Relaxed structures: Pm-3m YZn(110) on Fddd TiGe2(010)

5 cells of YZn(110) on 4 of TiGe2(010), with [1-10] along [100]; the film is strained by −0.2% and −1.6% in the plane and +0.8% along its normal. The learned potential PET-MAD placed the film on the substrate, for up to three pairs of terminations. DFT then relaxed up to 6 Å on each side of the interface, with the rest of the substrate held and the rest of the film rigid, and the same atoms of each slab alone.

The interface (48 Ge, 24 Ti, 25 Y and 25 Zn atoms), relaxed in r2SCAN+rVV10:
122
Lattice="5.0156 0 0 0 17.479 0 0 0 38.4" pbc="T T F"
Ge 3.773 2.191 7.294
Ge 1.266 6.561 7.294
Ge 3.773 10.931 7.294
Ge 1.266 15.3 7.294
Ti 0.006 0.001 8.009
Ti 2.514 4.371 8.009
Ti 0.006 8.741 8.009
Ti 2.514 13.111 8.009
Ge 1.263 2.184 8.505
Ge 3.771 6.554 8.505
Ge 1.263 10.924 8.505
Ge 3.771 15.293 8.505
Ge 0.004 4.365 9.116
Ge 2.512 8.735 9.116
Ge 0.004 13.104 9.116
Ge 2.512 17.474 9.116
Ti 3.761 2.184 10.063
Ti 1.254 6.554 10.063
Ti 3.761 10.924 10.063
Ti 1.254 15.293 10.063
Ge 0.002 0 10.736
Ge 2.51 4.37 10.736
Ge 0.002 8.739 10.736
Ge 2.51 13.109 10.736
Ge 1.252 2.185 11.377
Ge 3.759 6.555 11.377
Ge 1.252 10.925 11.377
Ge 3.759 15.295 11.377
Ti 2.507 0.002 12.101
Ti 0 4.372 12.101
Ti 2.507 8.742 12.101
Ti 0 13.111 12.101
Ge 3.762 2.185 12.835
Ge 1.254 6.555 12.835
Ge 3.762 10.924 12.835
Ge 1.254 15.294 12.835
Ge 0 0 13.564
Ge 2.508 4.37 13.564
Ge 0 8.74 13.564
Ge 2.508 13.109 13.564
Ti 1.262 2.182 14.292
Ti 3.75 6.553 14.278
Ti 3.777 15.289 14.289
Ti 1.25 10.925 14.379
Ge 5.011 4.345 14.943
Ge 2.511 0.013 14.958
Ge 2.509 8.753 14.98
Ge 5.008 13.096 15.005
Ge 1.231 6.563 15.621
Ge 1.249 15.28 15.649
Ge 3.752 2.169 15.75
Ge 3.759 10.928 15.776
Ti 2.506 13.105 16.443
Ti 0.045 0.019 16.505
Ti 2.512 4.369 16.541
Ti 4.994 8.744 16.471
Ge 3.669 6.636 17.038
Ge 3.816 15.261 17.093
Ge 1.244 10.916 17.42
Ge 0.088 4.253 17.581
Ge 2.578 17.432 17.69
Ge 1.342 2.123 17.864
Ge 2.486 8.707 18.052
Ge 4.992 13.135 18.12
Ti 1.102 6.534 18.312
Ti 1.286 15.319 18.345
Ti 3.845 2.15 18.525
Ti 3.762 10.907 18.549
Ge 2.452 13.121 19.145
Ge 3.489 5.283 19.218
Ge 0.02 8.72 19.193
Ge 4.629 17.192 19.275
Zn 3.561 15.259 20.309
Y 1.393 3.847 20.393
Y 1.886 0.419 20.748
Y 1.404 10.975 20.901
Y 1.833 7.499 21.099
Zn 4.091 2.257 21.197
Zn 3.816 12.648 21.27
Y 1.141 14.488 21.343
Zn 4.454 5.935 21.37
Zn 4.05 9.397 21.366
Zn 1.42 2.26 23.264
Zn 1.388 5.669 23.479
Zn 1.401 9.358 23.5
Y 3.973 0.475 23.616
Y 3.911 4.004 23.571
Zn 1.415 12.617 23.581
Y 3.839 14.497 23.641
Y 3.967 7.564 23.741
Y 3.917 11.039 23.694
Zn 1.423 16.337 23.654
Y 1.419 0.517 26.146
Zn 3.927 2.265 26.146
Y 1.419 4.013 26.146
Zn 3.927 5.76 26.146
Y 1.419 7.508 26.146
Zn 3.927 9.256 26.146
Y 1.419 11.004 26.146
Zn 3.927 12.752 26.146
Y 1.419 14.5 26.146
Zn 3.927 16.248 26.146
Y 3.928 0.517 28.652
Zn 1.425 2.265 28.711
Y 3.928 4.012 28.652
Zn 1.425 5.761 28.711
Y 3.928 7.508 28.652
Zn 1.425 9.257 28.711
Y 3.928 11.004 28.652
Zn 1.425 12.753 28.711
Y 3.928 14.5 28.652
Zn 1.425 16.248 28.711
Zn 3.926 2.262 31.117
Zn 3.926 5.758 31.117
Zn 3.926 9.254 31.117
Zn 3.926 12.749 31.117
Zn 3.926 16.245 31.117
Y 1.422 0.513 31.18
Y 1.422 4.008 31.18
Y 1.422 7.504 31.18
Y 1.422 11 31.18
Y 1.422 14.496 31.18

The strained slab of Pm-3m YZn(110) alone (25 Y and 25 Zn atoms), relaxed in r2SCAN+rVV10:
50
Lattice="5.0156 0 0 0 17.479 0 0 0 24" pbc="T T F"
Y 1.428 0.521 6.967
Zn 3.933 2.268 7.034
Y 1.428 4.017 6.964
Zn 3.933 5.761 7.034
Y 1.427 7.509 6.961
Zn 3.933 9.26 7.03
Y 1.428 11.007 6.963
Zn 3.933 12.753 7.035
Y 1.428 14.503 6.963
Zn 3.933 16.251 7.034
Zn 1.43 2.27 9.436
Zn 1.428 5.764 9.436
Zn 1.429 9.259 9.434
Zn 1.43 12.757 9.434
Zn 1.429 16.25 9.436
Y 3.934 0.516 9.502
Y 3.933 4.013 9.501
Y 3.934 7.509 9.5
Y 3.934 11.005 9.504
Y 3.934 14.501 9.501
Y 1.423 0.521 12.005
Zn 3.931 2.269 12.005
Y 1.423 4.017 12.005
Zn 3.931 5.765 12.005
Y 1.423 7.513 12.005
Zn 3.931 9.261 12.005
Y 1.423 11.008 12.005
Zn 3.931 12.756 12.005
Y 1.423 14.504 12.005
Zn 3.931 16.252 12.005
Y 3.932 0.521 14.511
Y 3.932 4.017 14.511
Y 3.932 7.513 14.511
Y 3.932 11.008 14.511
Y 3.932 14.504 14.511
Zn 1.429 2.27 14.569
Zn 1.429 5.765 14.569
Zn 1.429 9.261 14.569
Zn 1.429 12.757 14.569
Zn 1.429 16.253 14.569
Y 1.426 0.517 17.039
Zn 3.93 2.266 16.976
Y 1.426 4.013 17.039
Zn 3.93 5.762 16.976
Y 1.426 7.509 17.039
Zn 3.93 9.258 16.976
Y 1.426 11.004 17.039
Zn 3.93 12.754 16.976
Y 1.426 14.5 17.039
Zn 3.93 16.25 16.976
